Orthorhombic Pt2SnBi from first principles

The starting structure is a guess, made by putting other elements into another crystal's structure, and relaxing or resizing it with learned potentials.

How was it computed?
Structure relaxed by r2SCAN in the program VASP. Relaxed separately: PBEsol (VASP) and the machine-learned potential PET-OMAD-S.

Computing times, on virtual CPUs of a shared AMD EPYC server
Method | k-points | One run
r2SCAN (VASP) | 10×7×6 | 2.1 min on 6 CPUs
PBEsol (VASP) | 10×7×6 | 3.2 min on 2 CPUs
MS-PBEl (VASP) | 10×7×6 | 1.9 min on 8 CPUs
PET-OMAD-S | n/a | under 1 s on 1 CPU
One run is the wall time to compute the 8-atom cell from scratch, at fixed geometry with those k-points, plus any analysis of its bands, orbitals and charges, which differs between methods.

The density of states is a broadened average over interpolated bands, and can be 20% or more from the value at the Fermi level itself.

Where are the atoms?
{"space_group": "Pmmn (No. 59, origin choice 1)", "abc_angstrom": [4.215, 5.536, 7.45], "angles": [90, 90, 90], "sites": [["Sn", "2a", 0, 0, 0.9198], ["Pt", "4e", 0, 0.2528, 0.2327], ["Bi", "2b", 0.5, 0, 0.4163]]}

What does the calculation predict?
Property | r2SCAN | PBEsol | PET-OMAD-S
Formation energy (eV/atom) | −0.438 | −0.428 | −0.425
Volume per atom (Å³) | 21.73 | 21.34 | 21.27
Bulk modulus (GPa) | n/a | n/a | 122
Density of states at E_F (states/eV per atom) | 0.42 | 0.43 | n/a
Highest phonon at Γ (cm⁻¹) | n/a | 194 | 193

It has no band gap in r2SCAN.

What is known of its stability?
At 0 K, PBEsol finds no imaginary vibration at the zone centre.